Relaxed structures from a DFT study of the asymmetric 51.7° grain boundary (6 -8 5)/(2 0 -1) (Σ25) in L12 Al3Sc

They can include metastable forms and reference structures, such as a clean host or a free molecule. Learned potentials proposed many of the starting structures, and made any amorphous part.

A form of the boundary (243 Al and 81 Sc atoms), relaxed in r2SCAN:
324
Lattice="12.2598 0 -0.0064 -1.3622 15.2299 0.0062 -0.221 -5.3505 30.4272" pbc="T T T"
Al 6.13 0 0
Sc 5.449 7.615 0
Al 6.133 10.412 0.142
Al 6.812 2.808 0.252
Sc 6.82 13.206 0.334
Al 7.495 5.607 0.435
Al 8.877 0.785 0.612
Al 8.165 8.4 0.572
Al 8.846 11.191 0.707
Sc 9.524 3.585 0.869
Al 9.53 14.013 0.921
Al 10.222 6.377 0.967
Sc 10.867 9.174 1.066
Al 11.588 1.606 1.227
Al -0.708 11.99 1.156
Al 0.007 4.37 1.384
Sc -0.018 14.803 1.405
Al 0.68 7.186 1.475
Al 1.349 9.966 1.559
Al 2.02 2.392 1.706
Al 2.043 12.791 1.68
Sc 2.742 5.193 1.822
Al 4.09 0.378 1.956
Al 3.395 7.984 2.012
Sc 4.102 10.79 2.115
Al 4.782 3.193 2.257
Al 4.788 13.587 2.307
Al 5.44 5.978 2.451
Al 6.147 8.787 2.536
Sc 6.841 1.178 2.573
Al 6.813 11.57 2.718
Al 7.474 3.98 2.886
Al 7.521 14.383 2.935
Sc 8.178 6.763 3.005
Al 8.867 9.548 3.235
Al 9.551 1.955 3.294
Sc 9.534 12.338 3.257
Al 10.249 4.739 3.413
Al 10.898 7.507 3.468
Al -0.705 10.32 3.538
Al 11.577 -0.07 3.585
Al -0.015 13.105 3.648
Al 0.729 5.511 3.848
Al 2.092 0.707 3.924
Al 2.037 11.134 3.989
Sc -0.015 2.747 4.113
Sc 1.31 8.304 4.064
Al 2.796 3.496 4.214
Sc 2.718 13.861 4.197
Al 3.395 6.372 4.45
Al 4.723 1.545 4.468
Al 4.066 9.137 4.505
Al 4.72 11.944 4.733
Al 6.782 -0.472 4.829
Al 6.017 7.245 4.85
Sc 5.435 4.468 4.983
Sc 6.695 9.963 5.124
Al 7.467 12.706 5.219
Al 7.392 2.36 5.33
Al 8.261 5.106 5.478
Sc 9.425 0.246 5.595
Al 8.759 7.923 5.83
Al 10.237 13.373 5.793
Sc 11.142 5.914 5.859
Al 11.286 8.849 5.879
Sc 0.075 11.513 5.908
Al 1.998 -0.983 6.062
Al 2.057 2.002 6.288
Al 9.87 3.097 6.318
Al 2.195 9.76 6.273
Al 4.691 -0.101 6.549
Al -0.164 0.582 6.726
Sc 1.96 4.906 6.678
Sc 9.144 10.792 6.829
Al 2.63 12.453 6.932
Al 4.968 2.468 6.983
Sc 4 7.677 7.083
Al 6.579 6.274 7.211
Al 4.652 10.534 7.224
Sc 5.526 13.3 7.188
Al 1.003 7.669 7.316
Al 7.18 0.954 7.736
Al -0.105 3.096 7.679
Al 6.837 8.858 7.844
Al 9.263 5.927 7.94
Al 8.5 13.477 7.888
Al 4.556 4.8 7.967
Al 2.666 0.126 8.21
Al -0.726 10.223 8.172
Sc 7.335 3.835 8.506
Sc -0.81 13.204 8.617
Sc 10.047 1.061 8.719
Al -0.181 5.652 8.683
Al 2.655 2.74 8.802
Al 9.509 8.548 8.808
Al 6.818 11.453 8.804
Sc 2.043 10.227 8.9
Al 5.228 -0.531 9.039
Al 10.062 3.753 9.605
Al 2.596 5.435 9.617
Al 7.985 -0.905 9.704
Al 0.497 0.776 9.67
Al 5.276 2.177 9.698
Al 7.335 6.757 9.734
Al 4.725 9.573 9.74
Al 9.444 11.316 9.699
Al -0.075 8.26 9.778
Al 1.887 12.934 9.793
Al 10.757 -1.134 10.543
Al 8.004 1.877 10.548
Sc 0.519 3.511 10.598
Al 5.323 4.963 10.573
Al 2.688 7.982 10.587
Sc 4.658 12.446 10.607
Sc 10.108 6.442 10.665
Sc 7.424 9.475 10.71
Al -0.082 11.077 10.667
Sc 3.23 0.463 10.789
Al 1.189 -1.415 11.512
Al 10.737 1.619 11.48
Al 3.274 3.201 11.522
Al 8.024 4.603 11.469
Al 5.347 7.625 11.523
Al 10.131 9.2 11.544
Al 7.383 12.229 11.535
Al 5.989 0.046 11.605
Al 0.573 6.191 11.553
Al 2.639 10.726 11.581
Sc 8.714 -0.243 12.421
Al 10.755 4.331 12.445
Al 3.967 -1.766 12.489
Al 1.182 1.335 12.459
Sc 5.999 2.803 12.456
Sc 3.273 5.866 12.472
Al 8.068 7.361 12.48
Sc 0.595 8.914 12.503
Al 5.357 10.397 12.482
Sc 10.1 11.953 12.457
Al 11.44 -0.526 13.347
Al 8.721 2.507 13.331
Al 6.696 -2.08 13.379
Al 3.954 1.011 13.416
Al 1.234 4.054 13.375
Al 6.007 5.542 13.366
Al 10.79 7.078 13.402
Al 3.316 8.588 13.379
Al 8.08 10.112 13.406
Al 0.563 11.658 13.393
Al 9.414 -2.369 14.288
Sc 1.906 -0.827 14.285
Al 6.691 0.681 14.29
Sc 11.436 2.211 14.27
Al 3.963 3.748 14.293
Sc 8.725 5.237 14.28
Al 1.256 6.779 14.317
Sc 6.033 8.279 14.317
Al 10.789 9.815 14.313
Sc 3.295 11.331 14.3
Al 12.141 -2.67 15.208
Al 4.643 -1.146 15.209
Al 9.4 0.378 15.187
Al 1.9 1.915 15.206
Al 6.691 3.413 15.204
Al 11.46 4.945 15.208
Al 3.969 6.477 15.225
Al 8.761 7.976 15.223
Al 1.261 9.513 15.242
Al 6.018 11.037 15.22
Sc 7.366 -1.44 16.129
Al -0.129 0.075 16.116
Sc 4.627 1.612 16.112
Al 9.404 3.111 16.112
Sc 1.936 4.654 16.149
Al 6.698 6.143 16.136
Al 3.969 9.209 16.139
Sc 8.755 10.717 16.144
Al 1.247 12.26 16.141
Sc -0.775 7.68 16.159
Al 10.098 -1.768 17.036
Al 2.581 -0.221 17.023
Al -0.129 2.813 17.027
Al 6.706 8.88 17.013
Al 3.965 11.97 17.05
Al 7.345 1.302 17.05
Al 4.654 4.348 17.062
Al 9.427 5.837 17.054
Al 1.939 7.383 17.098
Al -0.78 10.417 17.082
Al 5.304 -0.506 17.947
Sc 10.065 0.977 17.926
Al 2.593 2.53 17.949
Al 6.693 11.657 17.94
Sc 0.561 -2.062 17.972
Sc 7.387 4.025 17.957
Al -0.095 5.56 17.984
Sc 4.661 7.088 17.973
Al 9.478 8.556 17.97
Sc 1.947 10.134 18.008
Al 8.022 -0.835 18.848
Al 4.672 9.845 18.824
Al 3.277 -2.338 18.894
Al 0.53 0.691 18.885
Al 5.314 2.265 18.906
Al 10.087 3.7 18.876
Al 7.386 6.69 18.907
Al -0.076 8.271 18.949
Al 9.471 11.305 18.917
Al 2.636 5.287 18.96
Sc 7.43 9.427 19.64
Sc 3.237 0.416 19.719
Sc 6.003 -2.555 19.822
Al 10.743 -1.187 19.762
Al 7.973 1.908 19.842
Sc 0.553 3.448 19.764
Sc 10.142 6.38 19.831
Al 5.338 4.927 19.856
Al 2.656 8.014 19.881
Al -0.096 11.025 19.886
Al 8.774 -3.044 20.636
Al 1.216 -1.425 20.73
Al 5.935 0.317 20.689
Al 10.736 1.631 20.651
Al 3.326 3.134 20.695
Al 5.384 7.713 20.731
Al 2.675 10.796 20.725
Al 8.065 4.455 20.812
Al 0.598 6.138 20.824
Al 10.163 9.115 20.759
Al 5.433 10.422 21.389
Sc 8.617 -0.337 21.529
Al 3.843 -1.563 21.625
Al 1.152 1.342 21.621
Al 8.005 7.15 21.627
Al 10.841 4.238 21.746
Sc 0.614 8.83 21.71
Sc 11.471 -3.313 21.812
Sc 3.325 6.055 21.923
Al 7.995 9.765 22.219
Al 11.387 -0.333 22.257
Al 2.161 -3.586 22.541
Al 1.398 3.964 22.489
Al 6.104 5.09 22.462
Al 3.824 1.032 22.585
Al 3.48 8.936 22.693
Al 10.766 6.795 22.75
Al 9.657 2.221 23.113
Sc 5.134 -3.409 23.241
Al 6.008 -0.644 23.205
Al 4.081 3.616 23.218
Sc 6.661 2.214 23.346
Al 5.693 7.423 23.446
Al 8.031 -2.563 23.497
Sc 1.517 -0.901 23.6
Al 10.825 9.308 23.703
Sc 8.701 4.984 23.751
Al 5.969 9.991 23.879
Al 0.791 6.793 24.111
Al 8.604 7.888 24.141
Al 8.466 0.131 24.155
Al 8.663 10.874 24.367
Sc 10.585 -1.622 24.521
Al -0.626 1.041 24.55
Al 0.424 -3.482 24.636
Al 1.901 1.967 24.599
Sc -0.482 3.976 24.57
Sc 1.236 9.645 24.834
Al 2.4 4.784 24.951
Al 3.269 7.53 25.099
Al 3.194 -2.816 25.21
Sc 3.966 -0.073 25.305
Sc 5.226 5.423 25.446
Al 4.644 2.645 25.579
Al 3.879 10.362 25.6
Al 5.941 -2.053 25.696
Al 6.595 0.753 25.924
Al 7.266 3.518 25.979
Al 5.937 8.345 25.961
Sc 7.943 -3.971 26.232
Al 7.864 6.394 26.215
Sc 10.675 7.144 26.316
Al 8.623 -1.244 26.44
Sc 9.351 1.587 26.365
Al 8.569 9.183 26.505
Al 9.932 4.38 26.581
Al 10.676 -3.215 26.781
Al -0.916 9.96 26.844
Al 11.366 -0.429 26.891
Al -0.238 2.384 26.961
Al 0.412 5.152 27.016
Al 1.11 7.935 27.135
Sc 1.127 -2.448 27.172
Al 1.793 0.342 27.194
Sc 2.482 3.128 27.424
Al 3.14 -4.493 27.493
Al 3.187 5.91 27.543
Al 3.848 -1.679 27.711
Al 4.514 1.103 27.893
Sc 3.819 8.713 27.856
Al 5.221 3.912 27.978
Al 5.873 -3.697 28.122
Al 5.878 6.697 28.172
Sc 6.559 -0.899 28.314
Al 7.266 1.907 28.417
Al 6.571 9.513 28.473
Sc 7.919 4.698 28.607
Al 8.618 -2.9 28.749
Al 8.641 7.499 28.723
Al 9.312 -0.076 28.87
Sc 10.679 -4.913 29.024
Al 9.981 2.705 28.954
Al 10.653 5.521 29.045
Al -0.927 8.284 29.202
Al 11.369 -2.099 29.273
Sc -0.206 0.717 29.363
Al 1.131 -4.123 29.508
Al 0.439 3.513 29.462
Sc 1.137 6.305 29.56
Al 1.814 -1.3 29.722
Al 1.784 9.106 29.817
Al 2.495 1.491 29.857
Al 3.165 4.284 29.994
Sc 3.84 -3.315 30.095
Al 3.849 7.083 30.177
Al 4.528 -0.521 30.287

A form of the boundary (249 Al and 83 Sc atoms), relaxed in r2SCAN:
332
Lattice="12.2598 0 -0.0019 -1.3622 15.2299 0.0104 0.2637 -5.8389 31.3163" pbc="T T T"
Al 6.13 0 0
Al 6.804 2.791 0.197
Al 6.131 10.424 0.203
Al 7.486 5.592 0.385
Sc 6.809 13.221 0.404
Al 8.853 0.776 0.566
Al 8.164 8.418 0.589
Sc 9.523 3.569 0.739
Al 8.843 11.218 0.783
Al 10.212 6.385 0.9
Al 9.528 14.017 0.957
Al 11.571 1.571 1.103
Sc 10.882 9.211 1.12
Al 0.001 4.368 1.241
Al -0.691 12.019 1.283
Al 0.683 7.187 1.417
Sc -0.009 14.817 1.47
Al 2.049 2.377 1.617
Al 1.364 10.016 1.623
Sc 2.732 5.176 1.789
Al 2.055 12.818 1.82
Al 4.087 0.377 2.006
Al 3.417 7.987 1.977
Al 4.781 3.171 2.183
Sc 4.103 10.8 2.186
Al 5.457 5.969 2.389
Al 4.778 13.586 2.411
Sc 6.814 1.141 2.588
Al 6.143 8.78 2.576
Al 7.479 3.939 2.784
Al 6.82 11.576 2.818
Sc 8.186 6.758 2.949
Al 7.514 14.364 2.998
Al 9.526 1.9 3.158
Al 10.206 4.718 3.237
Al 8.841 9.572 3.232
Al 10.889 7.548 3.415
Sc 9.553 12.361 3.383
Al 11.573 -0.068 3.572
Al -0.683 10.37 3.637
Sc 0.002 2.738 3.651
Al 0.683 5.54 3.749
Al 0.014 13.157 3.815
Sc 1.358 8.367 3.944
Al 2.04 0.734 4.016
Al 2.724 3.55 4.158
Al 2.08 11.161 4.182
Al 3.405 6.333 4.351
Sc 2.737 13.95 4.405
Al 4.777 1.549 4.547
Al 4.074 9.18 4.512
Sc 5.415 4.334 4.82
Al 6.154 7.119 4.905
Al 4.757 11.957 4.865
Al 6.828 -0.505 4.968
Sc 6.708 9.914 5.23
Al 7.465 2.32 5.316
Al 8.143 5.062 5.377
Al 7.53 12.68 5.372
Sc 10.864 5.866 5.645
Sc 9.481 0.26 5.662
Al 10.152 3.038 5.651
Al 8.796 7.965 5.661
Al -0.799 8.75 5.933
Al 10.288 13.518 6.048
Sc 0.08 11.52 6.095
Al -0.077 1.109 6.207
Al 0.706 3.986 6.223
Al 1.315 6.687 6.214
Al 1.971 -0.893 6.333
Sc 2.741 1.984 6.459
Al 1.982 9.48 6.488
Sc 4.127 7.64 6.772
Al 4.892 0.035 6.867
Sc 9.261 10.69 7.038
Al 3.367 4.838 7.177
Al 2.643 12.461 7.236
Al 6.218 5.615 7.341
Al 5.385 2.811 7.42
Al 4.655 10.423 7.38
Sc 5.631 13.2 7.395
Al 8.915 6.209 7.836
Al 6.894 8.505 7.926
Al 7.422 0.918 7.975
Al 10.671 4.179 8.003
Al 11.48 7.014 8.076
Al 8.633 13.31 8.158
Al 0.588 2.439 8.448
Al -0.524 9.996 8.368
Al 2.82 -0.058 8.591
Al 2.122 7.091 8.645
Sc 10.352 0.875 8.983
Al 6.953 11.238 9.026
Sc -0.563 12.951 8.969
Sc 7.75 3.763 9.134
Al 9.569 8.49 9.191
Sc 2.269 10.007 9.212
Al 3.106 2.503 9.263
Al 5.447 -0.717 9.355
Al 0.416 5.158 9.425
Sc 4.86 6.818 9.464
Al 8.209 -1.085 10.011
Al 9.636 11.125 10.008
Al 5.628 1.941 10.117
Al 4.92 9.558 10.138
Al 0.762 0.413 10.248
Al 7.554 6.494 10.165
Al 2.144 12.719 10.155
Al 2.884 4.989 10.263
Al 0.184 8.123 10.253
Al 10.319 3.36 10.403
Al 10.986 -1.366 10.895
Sc 10.34 6.196 10.919
Al 8.285 1.595 10.983
Sc 7.586 9.254 11.042
Al 0.121 10.846 11.008
Sc 4.894 12.296 11.02
Al 5.613 4.652 11.069
Sc 3.531 0.183 11.233
Sc 0.855 3.133 11.244
Al 2.856 7.808 11.171
Al 10.331 8.977 11.921
Al 7.616 12.01 11.88
Al 1.462 -1.698 11.951
Al 6.258 -0.181 12.01
Al 11.017 1.279 11.977
Al 8.304 4.393 11.971
Al 5.592 7.458 12.046
Al 2.854 10.531 11.965
Al 3.569 2.891 12.055
Al 0.816 5.921 12.058
Sc 10.328 11.714 12.84
Al 4.212 -2.001 12.921
Sc 8.966 -0.508 12.852
Sc 6.273 2.558 12.908
Al 11.038 4.116 12.948
Al 8.326 7.134 12.875
Sc 0.804 8.702 12.944
Al 5.583 10.204 12.89
Al 1.474 1.02 12.963
Sc 3.561 5.634 12.961
Al 6.946 -2.315 13.809
Al 11.697 -0.804 13.812
Al 8.996 2.252 13.777
Al 6.276 5.308 13.821
Al 11.013 6.846 13.784
Al 8.303 9.89 13.782
Al 0.795 11.43 13.811
Al 4.231 0.747 13.881
Al 1.503 3.794 13.888
Al 3.53 8.382 13.862
Al 9.663 -2.612 14.705
Al 6.956 0.423 14.736
Sc 8.988 4.999 14.731
Sc 6.26 8.064 14.734
Al 11.02 9.601 14.724
Sc 3.522 11.114 14.739
Sc 2.172 -1.081 14.767
Sc 11.709 1.942 14.751
Al 4.231 3.493 14.778
Al 1.492 6.555 14.771
Al 9.665 0.113 15.635
Al 6.946 3.169 15.637
Al 8.99 7.758 15.605
Al 6.253 10.809 15.642
Al 12.389 -2.909 15.658
Al 4.904 -1.397 15.678
Al 2.166 1.654 15.715
Al 11.708 4.706 15.658
Al 4.21 6.243 15.683
Al 1.491 9.299 15.685
Al 9.665 2.857 16.549
Al 6.926 5.919 16.542
Sc 7.634 -1.702 16.581
Al 0.137 -0.19 16.596
Sc 4.896 1.348 16.586
Sc 2.169 4.413 16.59
Sc -0.553 7.47 16.569
Al 4.201 8.989 16.584
Sc 8.985 10.493 16.553
Al 1.493 12.024 16.616
Al 9.653 5.618 17.433
Al 6.925 8.665 17.439
Al 10.361 -2.019 17.51
Al 2.853 -0.478 17.539
Al 7.627 1.029 17.459
Al 0.144 2.566 17.536
Al 4.88 4.104 17.5
Al 2.16 7.159 17.543
Al -0.54 10.216 17.508
Al 4.211 11.727 17.511
Al 5.573 -0.792 18.43
Sc 10.353 0.71 18.376
Al 2.831 2.278 18.445
Sc 7.596 3.778 18.359
Al 0.119 5.296 18.372
Sc 4.883 6.854 18.412
Al 9.683 8.392 18.357
Al 6.945 11.413 18.399
Sc 0.829 -2.302 18.481
Sc 2.191 9.919 18.468
Al 5.564 1.954 19.274
Al 10.341 3.491 19.263
Al 2.852 5.019 19.349
Al 7.587 6.521 19.266
Al 0.139 8.133 19.344
Al 4.898 9.593 19.31
Al 3.54 -2.598 19.44
Al 8.302 -1.119 19.355
Al 0.825 0.435 19.399
Al 9.695 11.11 19.369
Al 8.301 1.604 20.15
Sc 10.301 6.279 20.076
Sc 7.625 9.229 20.088
Sc 6.262 -2.884 20.3
Al 11.036 -1.434 20.312
Sc 3.57 0.158 20.278
Al 5.544 4.76 20.251
Al 2.871 7.817 20.338
Sc 0.816 3.216 20.401
Al 0.17 10.778 20.425
Al 0.837 6.052 20.917
Al 10.973 1.289 21.068
Al 8.273 4.423 21.057
Al 10.395 8.999 21.072
Al 9.012 -3.307 21.166
Al 6.237 -0.146 21.182
Al 3.602 2.917 21.156
Al 5.528 7.471 21.203
Al 1.521 -1.713 21.312
Al 2.947 10.497 21.309
Sc 6.296 2.593 21.856
Al 10.74 4.254 21.895
Al 5.71 10.129 21.965
Sc 8.887 -0.595 22.109
Al 1.588 0.922 22.129
Al 8.05 6.909 22.057
Sc 3.407 5.649 22.186
Al 4.203 -1.826 22.294
Sc 0.805 8.537 22.337
Sc 11.719 -3.54 22.351
Al 9.034 2.321 22.675
Al 8.337 9.47 22.729
Al 10.569 6.973 22.872
Al 11.68 -0.585 22.953
Al 2.523 -3.898 23.162
Al -0.323 2.397 23.244
Al 0.486 5.232 23.317
Al 3.735 8.494 23.345
Al 4.262 0.907 23.395
Al 2.242 3.203 23.484
Sc 5.526 -3.789 23.926
Al 6.501 -1.011 23.94
Al 5.771 6.601 23.9
Al 4.938 3.797 23.979
Al 8.513 -3.049 24.084
Al 7.79 4.574 24.144
Sc 1.895 -1.278 24.282
Sc 7.029 1.772 24.549
Al 6.265 9.377 24.453
Al 9.174 -0.069 24.832
Sc 8.416 7.428 24.862
Al 9.185 10.305 24.987
Al 9.842 2.724 25.106
Al 10.45 5.426 25.097
Al 11.233 8.303 25.113
Sc 11.077 -2.109 25.225
Al 0.869 -4.106 25.272
Al 11.956 0.661 25.388
Al 2.361 1.446 25.659
Sc 0.293 3.546 25.675
Al 1.005 6.374 25.669
Sc 1.676 9.152 25.658
Al 3.626 -3.269 25.948
Al 3.013 4.35 25.943
Al 3.692 7.092 26.004
Sc 4.449 -0.502 26.09
Al 5.002 2.293 26.415
Al 4.328 9.916 26.352
Al 6.4 -2.545 26.456
Sc 5.741 5.078 26.501
Al 7.083 0.232 26.808
Al 6.38 7.863 26.773
Sc 8.42 -4.538 26.915
Al 7.751 3.079 26.969
Al 9.076 -1.749 27.138
Al 8.432 5.862 27.163
Al 9.117 8.678 27.304
Sc 9.799 1.045 27.376
Al 11.143 -3.746 27.505
Al 10.474 3.872 27.571
Al 11.839 -0.958 27.683
Sc 11.155 6.674 27.669
Al -0.417 9.48 27.748
Sc 1.604 -2.949 27.937
Al 0.267 1.864 27.905
Al 2.315 -0.16 28.089
Al 0.951 4.694 28.083
Al 1.63 7.512 28.162
Al 3.642 -4.952 28.322
Sc 2.97 2.654 28.371
Al 4.337 -2.164 28.502
Al 3.678 5.472 28.537
Al 5.013 0.632 28.744
Sc 4.342 8.27 28.732
Al 6.378 -4.174 28.909
Al 5.699 3.443 28.931
Sc 7.053 -1.389 29.134
Al 6.376 6.241 29.137
Al 7.74 1.425 29.343
Al 7.069 9.035 29.315
Al 9.101 -3.406 29.5
Sc 8.424 4.235 29.531
Al 9.793 -0.604 29.697
Al 9.108 7.034 29.703
Sc 11.165 -5.405 29.85
Al 10.473 2.224 29.903
Al 11.848 -2.607 30.037
Al 11.155 5.043 30.079
Sc 0.274 0.201 30.2
Al -0.414 7.841 30.217
Al 1.629 -4.605 30.363
Al 0.945 3.027 30.421
Al 2.313 -1.806 30.537
Sc 1.633 5.842 30.582
Al 2.993 0.994 30.731
Al 2.304 8.636 30.754
Sc 4.347 -3.809 30.916
Al 3.671 3.82 30.935
Al 5.025 -1.012 31.118
Al 4.353 6.621 31.124
Sc 5.713 1.776 31.316
